Relaxed point defects in InP (F-43m)

Each is one defect in a periodic cell, named by the atoms that it adds and removes. Nearby atoms may have rearranged, and its site needn't be the most stable one. Unless it was free, the lattice is the bulk crystal's, which may come from another functional.

Sn in place of one In atom (In26P27Sn, charge -1), relaxed in r2SCAN+rVV10:
54
Lattice="-8.8286 0 8.8286 0 8.8286 8.8286 -8.8286 8.8286 0" pbc="T T T"
In -2.815 2.815 0.001
Sn -8.3 8.271 0.523
P -4.464 4.465 4.365
P -7.41 7.412 4.37
P -10.36 10.338 4.38
In -2.98 3.01 5.848
In -5.936 5.951 5.828
In -8.878 8.874 5.851
P -7.369 4.455 7.325
P -10.324 7.379 7.334
P -4.447 7.368 7.338
P -13.273 10.341 7.302
P -7.389 10.316 7.337
P -10.332 13.294 7.328
In -5.879 3.02 8.795
In -8.85 5.908 8.809
In -3.018 5.889 8.83
In -5.916 8.841 8.811
In -11.805 8.874 8.782
In -8.867 11.807 8.792
P -13.286 7.412 10.249
P -7.418 13.318 10.236
P -10.328 4.452 10.293
P -7.368 7.353 10.294
P -10.32 10.316 10.273
P -4.474 10.339 10.281
P -16.137 10.465 10.34
P -13.239 13.218 10.323
P -10.508 16.153 10.391
In -11.826 5.95 11.724
In -8.848 8.844 11.747
In -5.955 11.856 11.702
In -8.859 3.012 11.777
In -5.901 5.876 11.763
In -14.702 8.917 11.784
In -3.066 8.863 11.784
In -11.763 11.769 11.811
In -8.919 14.721 11.786
P -10.316 7.365 13.214
P -7.373 10.34 13.186
P -13.248 16.149 13.239
P -13.158 10.263 13.325
P -16.165 13.213 13.253
P -10.265 13.164 13.324
In -8.825 5.889 14.648
In -5.867 8.868 14.596
In -14.675 11.763 14.724
In -11.77 14.678 14.713
In -11.637 8.846 14.849
In -8.831 11.647 14.839
P -16.08 16.148 15.98
P -13.155 13.156 16.218
P -10.029 10.045 16.457
In -14.686 14.712 17.567

Sn in place of one In atom (In26P27Sn, atomic moments summing to 0.6 μB), relaxed in r2SCAN+rVV10:
54
Lattice="-8.8286 0 8.8286 0 8.8286 8.8286 -8.8286 8.8286 0" pbc="T T T"
In -2.935 2.939 0.022
In -5.896 2.969 2.934
In -0.019 2.957 2.949
In -2.989 0.012 2.985
P -4.415 4.422 4.414
P -7.365 7.361 4.406
P -10.309 10.306 4.42
In -5.843 0.013 5.841
In -8.807 2.938 5.894
In -2.937 2.966 5.891
In -5.886 5.904 5.878
In -8.834 8.837 5.883
In -2.93 8.826 5.899
P -13.235 10.307 7.348
P -7.354 4.428 7.354
P -10.302 7.358 7.354
P -4.416 7.359 7.363
P -7.361 10.301 7.358
P -10.295 13.262 7.363
In -5.878 2.957 8.808
In -8.83 5.899 8.827
In -2.966 5.879 8.84
In -11.773 8.837 8.822
In -5.888 8.839 8.831
In -8.831 11.781 8.827
Sn -8.795 17.557 8.862
P -10.302 4.428 10.303
P -13.249 7.361 10.291
P -7.357 7.359 10.302
P -16.191 10.331 10.292
P -10.3 10.301 10.297
P -4.424 10.306 10.309
P -13.253 13.228 10.307
P -7.365 13.265 10.291
P -10.392 16.17 10.373
In -11.779 5.903 11.772
In -5.89 5.887 11.768
In -14.719 8.836 11.765
In -8.826 8.839 11.77
In -11.772 11.773 11.773
In -8.848 14.712 11.783
P -10.294 7.359 13.242
P -13.235 10.289 13.25
P -7.347 10.306 13.234
P -16.18 13.228 13.234
P -13.242 16.158 13.243
P -10.296 13.22 13.26
In -8.818 5.88 14.694
In -14.713 11.772 14.714
In -11.769 14.71 14.715
P -16.111 16.171 16.096
P -10.263 10.281 16.224
P -13.224 13.22 16.188
In -14.7 14.711 17.637

Sn in place of one In atom (In63P64Sn, charge +1), relaxed in r2SCAN+rVV10:
128
Lattice="-11.7714 0 11.7714 0 11.7714 11.7714 -11.7714 11.7714 0" pbc="T T T"
In -2.955 2.956 0.028
In -8.814 8.813 0.034
Sn -11.767 11.769 0.004
In -5.894 2.946 2.95
In -2.95 5.894 2.949
In -2.954 0.027 2.956
In -0.028 2.959 2.959
In -8.82 5.869 2.951
In -11.738 8.813 2.957
In -5.874 8.819 2.951
In -8.812 11.743 2.96
P -4.415 4.41 4.413
P -7.358 7.353 4.413
P -10.296 10.297 4.43
P -13.241 13.241 4.428
In -8.821 2.946 5.876
In -2.951 2.948 5.894
In -5.888 5.882 5.884
In -14.711 8.832 5.893
In -8.819 8.82 5.898
In -2.951 8.818 5.875
In -11.771 11.771 5.902
In -8.83 14.714 5.896
P -7.359 4.41 7.357
P -10.307 7.354 7.358
P -4.416 7.351 7.355
P -13.242 10.299 7.363
P -7.355 10.305 7.358
P -16.187 13.233 7.356
P -10.3 13.242 7.363
P -13.237 16.183 7.355
In -8.815 0.027 8.816
In -5.878 2.948 8.821
In -11.743 2.956 8.814
In -14.712 5.896 8.83
In -8.822 5.895 8.822
In -2.952 5.874 8.82
In -17.65 8.832 8.832
In -11.77 8.833 8.831
In -5.895 8.819 8.821
In -0.03 8.813 8.814
In -2.956 11.742 8.814
In -14.712 11.774 8.831
In -8.833 11.769 8.831
In -11.775 14.712 8.831
In -5.894 14.713 8.832
In -8.831 17.65 8.833
P -10.3 4.426 10.3
P -13.244 7.364 10.3
P -7.358 7.354 10.307
P -16.181 10.3 10.3
P -10.302 10.3 10.302
P -4.428 10.296 10.298
P -19.115 13.241 10.301
P -13.242 13.239 10.301
P -7.364 13.241 10.3
P -16.188 16.183 10.305
P -10.301 16.178 10.3
P -13.244 19.11 10.298
In -8.813 2.959 11.743
In -2.957 8.813 11.741
In -11.773 5.904 11.77
In -14.713 8.834 11.773
In -8.832 8.832 11.769
In -17.642 11.772 11.772
In -11.772 11.772 11.771
In -5.902 11.771 11.769
In -14.712 14.711 11.768
In -8.833 14.711 11.773
In -11.773 17.64 11.771
In -17.657 17.658 11.775
P -13.241 4.426 13.242
P -16.184 7.354 13.236
P -10.3 7.361 13.243
P -19.113 10.296 13.247
P -13.241 10.3 13.241
P -7.362 10.299 13.242
P -22.075 13.235 13.239
P -16.181 13.242 13.243
P -10.302 13.238 13.241
P -4.426 13.239 13.242
P -13.243 16.177 13.242
P -7.354 16.18 13.236
P -10.297 19.108 13.246
P -13.233 22.073 13.235
P -19.134 16.179 13.252
P -16.179 19.133 13.251
In -8.83 5.897 14.712
In -11.774 8.832 14.71
In -5.893 8.833 14.711
In -14.712 11.769 14.71
In -8.832 11.773 14.71
In -17.647 14.715 14.712
In -11.769 14.711 14.709
In -14.709 17.651 14.711
P -13.235 7.354 16.185
P -16.184 10.305 16.187
P -10.301 10.299 16.18
P -13.243 13.241 16.178
P -7.356 13.231 16.186
P -19.132 13.25 16.182
P -22.062 16.179 16.181
P -16.185 16.188 16.187
P -10.306 16.18 16.188
P -19.126 19.128 16.188
P -13.247 19.134 16.18
P -16.178 22.062 16.179
In -8.831 8.832 17.649
In -11.773 11.771 17.64
In -14.711 14.713 17.647
In -17.655 11.775 17.658
In -23.539 17.658 17.658
In -17.656 17.66 17.657
In -11.775 17.656 17.658
In -17.657 23.536 17.657
P -13.245 10.296 19.114
P -16.178 13.25 19.135
P -10.3 13.24 19.116
P -19.126 16.188 19.129
P -13.251 16.178 19.135
P -22.063 19.133 19.135
P -16.186 19.128 19.128
P -19.135 22.062 19.136
P -13.233 13.23 22.08
P -16.178 16.178 22.064
P -19.134 19.134 22.067
P -22.078 22.073 22.08
In -17.656 17.656 23.539

Sn in place of one In atom (In26P27Sn, charge -1), relaxed in HSE06:
54
Lattice="-8.8286 0 8.8286 0 8.8286 8.8286 -8.8286 8.8286 0" pbc="T T T"
Sn -8.31 8.277 0.514
P -4.459 4.465 4.37
P -7.404 7.406 4.367
P -10.351 10.334 4.382
In -5.934 5.947 5.84
In -2.975 3.004 5.85
In -8.871 8.868 5.855
P -7.377 4.441 7.321
P -10.323 7.374 7.337
P -4.435 7.375 7.331
P -13.27 10.338 7.308
P -7.383 10.316 7.341
P -10.329 13.292 7.331
In -5.884 3.014 8.797
In -8.849 5.902 8.81
In -3.015 5.892 8.831
In -5.905 8.844 8.812
In -11.803 8.869 8.79
In -8.859 11.809 8.799
P -7.406 13.316 10.249
P -10.335 4.439 10.281
P -13.288 7.401 10.256
P -7.368 7.358 10.291
P -10.316 10.317 10.276
P -4.457 10.346 10.274
P -16.144 10.463 10.336
P -13.24 13.219 10.318
P -10.512 16.157 10.391
In -11.813 5.946 11.727
In -5.947 11.842 11.713
In -8.858 3.009 11.771
In -5.9 5.876 11.762
In -8.847 8.844 11.755
In -14.709 8.914 11.775
In -3.061 8.863 11.786
In -11.766 11.769 11.809
In -8.918 14.728 11.778
P -10.322 7.374 13.229
P -7.384 10.345 13.204
P -13.249 16.151 13.239
P -13.171 10.261 13.315
P -16.17 13.215 13.25
P -10.263 13.172 13.311
In -5.867 8.867 14.599
In -8.825 5.891 14.651
In -14.676 11.766 14.722
In -11.771 14.677 14.712
In -11.64 8.871 14.847
In -8.861 11.648 14.84
P -16.085 16.155 15.976
P -13.167 13.167 16.22
P -10.027 10.036 16.456
In -11.643 11.643 17.626
In -14.699 14.72 17.567

Se in place of one P atom (In27P26Se, charge -1), loosely relaxed in r2SCAN+rVV10:
54
Lattice="-8.8286 0 8.8286 0 8.8286 8.8286 -8.8286 8.8286 0" pbc="T T T"
In -11.803 8.857 3.01
In -6.282 9.209 3.084
In -8.373 11.314 3.082
P -4.399 4.421 4.38
P -7.443 7.378 4.435
P -10.3 10.286 4.449
In -2.907 2.955 5.824
In -0.042 5.816 5.814
In -5.876 5.939 5.797
In -11.771 5.894 5.946
In -14.755 8.821 5.956
In -8.921 8.797 5.97
P -7.382 4.482 7.274
P -4.438 7.376 7.335
P -13.16 10.31 7.269
P -7.37 10.327 7.332
P -10.338 13.255 7.359
P -10.333 7.319 7.487
In -5.715 3.156 8.595
In -0.165 8.667 8.618
In -2.959 5.932 8.823
In -5.904 8.872 8.809
In -8.843 11.792 8.811
In -11.682 2.96 8.915
In -8.833 5.818 8.913
In -14.683 5.959 8.914
In -11.871 8.807 8.909
Se -15.559 9.71 9.351
P -7.35 7.378 10.299
P -10.315 10.314 10.29
P -4.413 10.296 10.31
P -7.372 13.241 10.308
P -13.247 13.294 10.319
P -10.333 16.208 10.335
P -10.049 4.181 10.451
P -13.296 7.403 10.484
In -11.695 5.797 11.667
In -5.9 5.939 11.814
In -8.851 8.837 11.765
In -11.775 11.786 11.762
In -5.895 11.773 11.777
In -8.843 14.71 11.772
P -10.317 7.33 13.206
P -7.356 10.278 13.247
P -13.265 10.366 13.248
P -16.156 13.256 13.25
P -10.323 13.255 13.254
P -13.244 16.189 13.3
In -11.821 8.815 14.629
In -8.831 11.76 14.687
In -14.669 11.873 14.775
P -10.36 10.3 16.116
P -16.224 16.037 16.109
P -13.193 13.264 16.305

Se in place of one P atom (In27P26Se, charge -3), loosely relaxed in r2SCAN+rVV10:
54
Lattice="-8.8286 0 8.8286 0 8.8286 8.8286 -8.8286 8.8286 0" pbc="T T T"
In -0.229 0.642 0.561
In -8.712 11.266 2.808
In -5.883 2.949 2.939
In -6.457 9.483 3.162
P -4.388 4.424 4.385
P -7.402 7.378 4.409
P -10.346 10.221 4.452
In -2.866 2.976 5.804
In -5.881 5.926 5.81
In -8.897 8.763 5.937
P -13.086 10.274 7.208
P -7.347 4.435 7.312
P -4.398 7.35 7.336
P -7.363 10.292 7.328
P -10.272 13.248 7.328
P -10.33 7.282 7.428
In -5.654 3.074 8.6
In -11.751 3.001 8.82
In -14.73 6.037 8.847
In -5.87 8.85 8.806
In -8.827 11.773 8.82
In -11.705 14.752 8.812
In -8.836 5.821 8.881
In -11.858 8.759 8.893
Se -15.231 9.559 9.332
P -7.336 7.348 10.283
P -10.293 10.268 10.284
P -4.394 10.292 10.305
P -7.356 13.247 10.295
P -13.192 13.264 10.292
P -10.312 16.205 10.339
P -10.187 4.29 10.384
P -13.297 7.403 10.463
In -11.739 5.86 11.644
In -8.84 8.799 11.788
In -11.762 11.736 11.774
In -14.766 14.649 11.783
In -8.842 14.714 11.776
In -11.839 17.59 11.839
P -16.267 13.117 13.131
P -10.278 7.27 13.225
P -7.336 10.27 13.244
P -10.294 13.222 13.246
P -13.213 10.302 13.276
P -13.319 16.112 13.281
In -11.72 8.794 14.657
In -8.829 11.734 14.715
In -14.701 11.828 14.687
In -17.528 14.684 14.686
In -11.79 14.679 14.733
In -14.778 17.594 14.812
P -10.344 10.303 16.159
P -13.293 13.277 16.235
P -16.348 16.235 16.248

Se in place of one P atom (In27P26Se, charge -2, atomic moments summing to 0.5 μB), loosely relaxed in r2SCAN+rVV10:
54
Lattice="-8.8286 0 8.8286 0 8.8286 8.8286 -8.8286 8.8286 0" pbc="T T T"
In -0.103 0.214 0.175
In -8.581 11.188 2.773
In -5.89 2.957 2.955
In -6.337 9.294 3.1
P -4.395 4.433 4.392
P -7.431 7.375 4.436
P -10.319 10.257 4.428
In -2.856 2.984 5.795
In -5.871 5.948 5.816
In -11.8 5.872 5.929
In -14.773 8.806 5.984
In -8.924 8.79 5.953
P -13.09 10.301 7.215
P -7.356 4.468 7.299
P -4.411 7.374 7.349
P -7.377 10.302 7.341
P -10.296 13.261 7.352
P -10.341 7.3 7.451
In -5.634 3.155 8.575
In -2.9 5.944 8.824
In -5.894 8.86 8.821
In -8.837 11.783 8.825
In -11.745 2.989 8.862
In -8.843 5.824 8.894
In -14.72 6.005 8.882
In -11.863 8.787 8.902
Se -15.219 9.631 9.31
P -7.353 7.36 10.298
P -10.305 10.291 10.294
P -4.414 10.297 10.317
P -7.37 13.249 10.311
P -13.204 13.298 10.316
P -10.141 4.236 10.401
P -10.33 16.207 10.372
P -13.288 7.394 10.478
In -11.713 5.831 11.667
In -8.844 8.823 11.786
In -11.776 11.755 11.772
In -14.779 14.679 11.808
In -8.849 14.702 11.793
In -11.846 17.636 11.862
P -16.271 13.126 13.143
P -10.295 7.311 13.228
P -13.25 10.335 13.27
P -7.348 10.285 13.255
P -10.321 13.234 13.262
P -13.316 16.139 13.299
In -11.764 8.818 14.659
In -14.726 11.849 14.714
In -8.826 11.76 14.711
In -17.603 14.663 14.664
P -10.347 10.321 16.154
P -16.324 16.174 16.214
P -13.278 13.268 16.257

Se in place of one P atom (In64P63Se, charge +1), relaxed in r2SCAN+rVV10:
128
Lattice="-11.7714 0 11.7714 0 11.7714 11.7714 -11.7714 11.7714 0" pbc="T T T"
In -0.104 3.049 3.047
In -2.957 5.9 2.951
In -5.87 8.812 2.953
In -8.728 11.671 3.046
P -4.417 4.408 4.413
P -7.358 7.35 4.415
P -10.315 10.28 4.435
P -13.259 13.225 4.433
In -2.958 2.949 5.902
In -5.883 5.885 5.889
In -0.007 5.901 5.902
In -14.717 8.829 5.888
In -8.82 8.812 5.903
In -2.944 8.824 5.888
In -11.771 11.772 5.911
In -5.871 11.762 5.903
In -8.827 14.716 5.912
P -7.36 4.409 7.355
P -10.315 7.355 7.359
P -4.414 7.354 7.359
P -13.248 10.296 7.361
P -7.359 10.299 7.364
P -16.187 13.229 7.359
P -10.298 13.241 7.367
P -13.239 16.181 7.362
In -5.872 2.95 8.815
In -14.719 5.891 8.827
In -8.822 5.9 8.815
In -2.944 5.886 8.827
In -17.658 8.83 8.829
In -11.773 8.836 8.833
In -5.884 8.824 8.829
In -0.009 8.814 8.815
In -14.711 11.773 8.835
In -8.827 11.769 8.839
In -2.959 11.762 8.814
In -11.773 14.715 8.838
In -5.892 14.715 8.835
In -8.83 17.654 8.837
P -10.321 4.431 10.283
P -13.251 7.362 10.295
P -7.361 7.358 10.304
P -16.186 10.297 10.297
P -10.302 10.3 10.304
P -4.419 10.299 10.304
P -19.113 13.226 10.285
P -13.241 13.24 10.304
P -7.359 13.243 10.305
P -16.183 16.181 10.304
P -10.299 16.181 10.304
P -13.241 19.122 10.303
In -8.727 3.05 11.668
In -0.103 11.672 11.67
In -11.775 5.913 11.77
In -5.872 5.9 11.765
In -14.713 8.837 11.772
In -8.828 8.837 11.772
In -2.959 8.813 11.765
In -17.637 11.773 11.774
In -11.77 11.775 11.775
In -5.894 11.77 11.772
In -14.708 14.715 11.772
In -8.832 14.712 11.776
In -2.968 14.716 11.77
In -11.774 17.649 11.771
In -5.893 17.655 11.773
In -8.831 20.579 11.775
P -13.26 4.43 13.225
P -16.185 7.355 13.231
P -10.301 7.361 13.244
P -19.111 10.28 13.231
P -13.241 10.3 13.243
P -7.36 10.3 13.246
Se -22.071 13.24 13.244
P -16.18 13.242 13.247
P -10.3 13.241 13.244
P -4.421 13.242 13.242
P -13.242 16.181 13.246
P -7.359 16.181 13.243
P -10.3 19.118 13.245
P -19.113 16.202 13.263
P -16.187 19.127 13.258
P -13.261 22.053 13.259
In -8.828 5.913 14.718
In -11.773 8.837 14.716
In -5.89 8.836 14.716
In -14.707 11.77 14.716
In -8.832 11.775 14.713
In -2.966 11.772 14.715
In -17.635 14.716 14.717
In -11.77 14.712 14.712
In -5.894 14.715 14.716
In -8.827 17.648 14.717
In -14.71 17.654 14.715
In -11.771 20.578 14.714
P -13.239 7.358 16.184
P -16.181 10.299 16.186
P -10.299 10.3 16.184
P -13.242 13.243 16.185
P -7.36 13.24 16.185
P -19.111 13.257 16.206
P -22.053 16.201 16.205
P -16.184 16.191 16.192
P -10.302 16.181 16.185
P -19.124 19.134 16.193
P -13.248 19.127 16.191
P -16.188 22.068 16.192
In -11.774 11.77 17.649
In -8.83 8.836 17.655
In -5.892 11.773 17.654
In -14.712 14.716 17.652
In -8.828 14.715 17.65
In -17.657 17.662 17.66
In -11.773 17.654 17.651
P -13.241 10.3 19.125
P -10.304 13.242 19.122
P -16.186 13.255 19.13
P -19.124 16.191 19.135
P -13.25 16.192 19.125
P -22.058 19.127 19.131
P -16.188 19.131 19.13
P -19.126 22.069 19.129
In -8.831 11.774 20.578
In -11.775 14.717 20.575
P -13.262 13.258 22.054
P -16.19 16.191 22.068
P -19.126 19.128 22.07
P -22.057 22.052 22.055

Se in place of one P atom (In27P26Se, charge -1), loosely relaxed in HSE06:
54
Lattice="-8.8286 0 8.8286 0 8.8286 8.8286 -8.8286 8.8286 0" pbc="T T T"
In -5.885 2.956 2.937
In -2.964 0.02 2.97
In -8.551 11.487 3.171
In -6.562 9.479 3.271
P -4.389 4.426 4.374
P -7.446 7.388 4.425
P -10.351 10.267 4.487
In -5.875 5.944 5.786
In -2.942 2.96 5.854
In -11.758 5.872 5.918
In -14.722 8.815 5.914
In -8.924 8.773 5.975
P -7.365 4.461 7.264
P -4.427 7.364 7.331
P -13.158 10.278 7.295
P -7.368 10.312 7.326
P -10.313 13.249 7.35
P -10.327 7.29 7.471
In -5.743 3.087 8.601
In -0.112 8.703 8.619
In -2.946 5.911 8.813
In -5.9 8.852 8.804
In -8.831 11.779 8.817
In -11.683 2.942 8.888
In -8.821 5.799 8.891
In -14.625 5.972 8.925
In -11.862 8.747 8.921
Se -15.536 9.684 9.511
P -7.352 7.359 10.287
P -10.309 10.291 10.276
P -4.412 10.296 10.293
P -13.249 13.267 10.291
P -7.351 13.25 10.285
P -10.314 16.212 10.3
P -10.064 4.18 10.425
P -13.264 7.386 10.499
In -11.689 5.8 11.643
In -11.783 11.761 11.743
In -8.83 14.718 11.747
In -5.891 5.916 11.785
In -8.844 8.827 11.761
P -10.312 7.323 13.202
P -7.34 10.275 13.228
P -13.283 10.353 13.234
P -10.314 13.241 13.215
P -16.137 13.293 13.295
P -13.227 16.17 13.265
In -11.825 8.809 14.616
In -8.846 5.87 14.675
In -8.826 11.76 14.663
In -14.65 11.857 14.784
P -10.348 10.293 16.099
P -16.179 16.07 16.133
P -13.181 13.26 16.29

Se in place of one P atom (In27P26Se, charge -3), loosely relaxed in HSE06:
54
Lattice="-8.8286 0 8.8286 0 8.8286 8.8286 -8.8286 8.8286 0" pbc="T T T"
In -0.232 0.66 0.58
In -8.726 11.261 2.827
In -5.891 2.954 2.937
In -6.473 9.498 3.164
P -4.381 4.431 4.371
P -7.384 7.372 4.396
P -10.362 10.223 4.467
In -2.88 2.978 5.82
In -5.879 5.919 5.81
In -8.881 8.764 5.919
P -13.1 10.261 7.22
P -7.345 4.434 7.318
P -4.398 7.354 7.333
P -7.366 10.292 7.331
P -10.26 13.259 7.322
P -10.318 7.298 7.414
In -5.664 3.06 8.611
In -11.738 2.996 8.826
In -14.712 6.037 8.825
In -5.873 8.847 8.811
In -8.823 11.781 8.826
In -11.708 14.747 8.812
In -8.847 5.822 8.879
In -11.868 8.74 8.897
Se -15.24 9.558 9.341
P -7.344 7.344 10.286
P -10.299 10.265 10.275
P -4.396 10.297 10.306
P -13.2 13.264 10.294
P -7.344 13.269 10.284
P -10.296 16.198 10.322
P -10.185 4.289 10.391
P -13.313 7.394 10.464
In -11.733 5.872 11.633
In -8.84 8.804 11.787
In -11.764 11.736 11.774
In -14.766 14.654 11.792
In -8.842 14.712 11.777
In -11.819 17.592 11.819
P -16.273 13.117 13.126
P -10.274 7.272 13.225
P -13.221 10.301 13.271
P -7.33 10.265 13.253
P -10.302 13.228 13.252
P -13.3 16.126 13.267
In -11.718 8.801 14.654
In -8.83 11.736 14.714
In -14.712 11.824 14.679
In -17.515 14.694 14.681
In -11.797 14.683 14.742
In -14.781 17.571 14.819
P -10.333 10.297 16.163
P -13.288 13.249 16.231
P -16.351 16.227 16.261

Se in place of one P atom (In27P26Se, charge -2, atomic moments summing to 0.5 μB), loosely relaxed in HSE06:
54
Lattice="-8.8286 0 8.8286 0 8.8286 8.8286 -8.8286 8.8286 0" pbc="T T T"
In -0.101 0.213 0.169
In -8.582 11.201 2.793
In -5.889 2.96 2.95
In -11.833 8.812 3.022
In -6.352 9.315 3.11
P -4.384 4.44 4.378
P -7.42 7.373 4.424
P -10.322 10.265 4.431
In -2.87 2.977 5.803
In -5.87 5.941 5.812
In -11.806 5.872 5.937
In -8.912 8.794 5.937
In -14.769 8.797 5.984
P -13.102 10.295 7.234
P -7.357 4.47 7.305
P -4.411 7.376 7.345
P -7.377 10.304 7.342
P -10.288 13.262 7.342
P -10.326 7.307 7.437
In -5.653 3.137 8.59
In -2.9 5.937 8.82
In -5.898 8.855 8.825
In -8.837 11.785 8.831
In -11.735 2.996 8.87
In -8.855 5.82 8.897
In -14.7 6.013 8.879
In -11.868 8.765 8.903
Se -15.231 9.622 9.329
P -7.358 7.35 10.3
P -10.314 10.283 10.288
P -4.411 10.3 10.312
P -13.211 13.297 10.312
P -7.357 13.262 10.3
P -10.136 4.234 10.415
P -10.324 16.203 10.363
P -13.298 7.399 10.488
In -11.713 5.838 11.647
In -8.847 8.82 11.784
In -11.778 11.756 11.772
In -14.781 14.676 11.816
In -8.847 14.7 11.791
P -10.298 7.301 13.22
P -16.28 13.134 13.15
P -13.252 10.333 13.27
P -7.345 10.282 13.254
P -10.326 13.239 13.266
P -13.305 16.144 13.287
In -11.757 8.818 14.654
In -14.733 11.848 14.705
In -8.828 11.761 14.711
In -17.593 14.679 14.668
P -10.349 10.323 16.158
P -16.314 16.177 16.227
P -13.282 13.251 16.256

S in place of one P atom (In27P26S, charge -1), loosely relaxed in r2SCAN+rVV10:
54
Lattice="-8.8286 0 8.8286 0 8.8286 8.8286 -8.8286 8.8286 0" pbc="T T T"
In -5.893 2.944 2.948
In -11.79 8.854 3
In -6.306 9.236 3.025
In -8.398 11.337 3.081
P -4.403 4.421 4.388
P -7.434 7.388 4.42
P -10.305 10.284 4.459
In -2.913 2.958 5.837
In -0.034 5.832 5.831
In -5.885 5.94 5.803
In -11.772 5.891 5.943
In -14.742 8.816 5.935
In -8.914 8.791 5.966
P -7.38 4.467 7.285
P -4.434 7.373 7.336
P -13.164 10.296 7.274
P -7.368 10.321 7.334
P -10.331 13.256 7.363
P -10.33 7.314 7.483
In -5.757 3.081 8.611
In -0.093 8.708 8.639
In -2.958 5.927 8.827
In -5.901 8.865 8.811
In -8.837 11.787 8.813
In -11.682 2.957 8.916
In -8.834 5.814 8.913
In -14.677 5.957 8.914
In -11.865 8.805 8.907
S -15.597 9.747 9.382
P -7.349 7.372 10.299
P -10.31 10.31 10.291
P -4.412 10.293 10.31
P -7.369 13.241 10.307
P -13.266 13.269 10.302
P -10.31 16.22 10.318
P -10.068 4.196 10.458
P -13.309 7.421 10.476
In -11.713 5.818 11.682
In -5.901 5.92 11.807
In -8.846 8.835 11.767
In -11.781 11.784 11.758
In -8.841 14.715 11.77
P -10.314 7.335 13.215
P -7.356 10.281 13.248
P -13.274 10.355 13.233
P -10.325 13.256 13.244
P -16.159 13.256 13.263
P -13.238 16.179 13.282
In -11.819 8.823 14.636
In -8.838 11.766 14.684
In -14.665 11.861 14.771
P -10.345 10.299 16.128
P -16.203 16.054 16.117
P -13.192 13.259 16.303

S in place of one P atom (In27P26S, charge -3), loosely relaxed in r2SCAN+rVV10:
54
Lattice="-8.8286 0 8.8286 0 8.8286 8.8286 -8.8286 8.8286 0" pbc="T T T"
In -8.65 11.211 2.748
In -6.369 9.421 3.051
P -4.397 4.42 4.39
P -7.393 7.382 4.398
P -10.317 10.217 4.415
In -2.834 2.977 5.772
In -5.899 5.915 5.821
In -8.893 8.761 5.929
In -14.771 8.795 5.997
P -13.064 10.292 7.192
P -7.358 4.416 7.328
P -4.41 7.344 7.338
P -7.372 10.288 7.337
P -10.281 13.253 7.336
P -10.335 7.293 7.436
In -5.66 3.042 8.602
In -11.751 2.988 8.827
In -5.881 8.839 8.81
In -8.832 11.776 8.823
In -11.729 14.743 8.828
In -8.856 5.812 8.888
In -14.74 6.05 8.872
In -11.872 8.785 8.897
In -8.906 0.562 9.285
S -15.149 9.607 9.309
P -7.352 7.343 10.29
P -10.302 10.281 10.295
P -4.405 10.284 10.306
P -7.364 13.249 10.303
P -13.223 13.253 10.302
P -10.304 16.208 10.319
P -10.195 4.273 10.399
P -13.304 7.427 10.478
In -11.749 5.862 11.663
In -8.846 8.804 11.789
In -11.773 11.748 11.786
In -5.888 11.774 11.769
In -14.786 14.647 11.804
In -8.857 14.721 11.781
In -11.832 17.584 11.826
P -10.288 7.286 13.236
P -7.347 10.277 13.25
P -16.291 13.117 13.15
P -13.225 10.311 13.281
P -10.312 13.241 13.255
P -13.327 16.122 13.285
In -11.736 8.807 14.667
In -8.851 11.741 14.71
In -14.718 11.831 14.695
In -17.548 14.709 14.712
In -11.808 14.69 14.751
P -10.338 10.295 16.166
P -13.307 13.28 16.255
P -16.346 16.271 16.274

S in place of one P atom (In27P26S, charge -2, atomic moments summing to 0.5 μB), loosely relaxed in r2SCAN+rVV10:
54
Lattice="-8.8286 0 8.8286 0 8.8286 8.8286 -8.8286 8.8286 0" pbc="T T T"
In -8.564 11.176 2.747
In -5.886 2.953 2.95
In -6.275 9.248 2.993
P -4.4 4.431 4.396
P -7.41 7.383 4.418
P -10.304 10.255 4.418
In -2.855 2.975 5.791
In -5.879 5.942 5.828
In -11.8 5.872 5.927
In -8.91 8.787 5.942
In -14.765 8.801 5.973
P -13.095 10.294 7.21
P -7.357 4.449 7.318
P -4.41 7.373 7.35
P -7.374 10.3 7.341
P -10.296 13.257 7.348
P -10.337 7.302 7.445
In -5.667 3.084 8.594
In -2.905 5.935 8.825
In -5.893 8.856 8.822
In -8.836 11.781 8.823
In -11.74 2.989 8.864
In -8.851 5.821 8.898
In -14.723 6 8.871
In -11.867 8.794 8.892
In -8.858 0.228 9
S -15.231 9.642 9.286
P -7.352 7.354 10.298
P -10.307 10.289 10.292
P -4.409 10.293 10.314
P -7.366 13.248 10.307
P -13.22 13.271 10.303
P -10.307 16.212 10.348
P -10.156 4.248 10.414
P -13.301 7.404 10.46
In -11.731 5.847 11.682
In -8.841 8.823 11.781
In -11.772 11.759 11.774
In -14.777 14.666 11.803
In -8.843 14.709 11.789
In -11.828 17.629 11.846
P -16.276 13.119 13.14
P -10.297 7.32 13.229
P -13.252 10.326 13.252
P -7.347 10.285 13.253
P -10.316 13.239 13.258
P -13.309 16.135 13.285
In -11.762 8.829 14.668
In -14.726 11.838 14.702
In -8.83 11.761 14.71
In -17.609 14.665 14.662
P -10.329 10.317 16.17
P -16.313 16.178 16.208
P -13.278 13.26 16.251
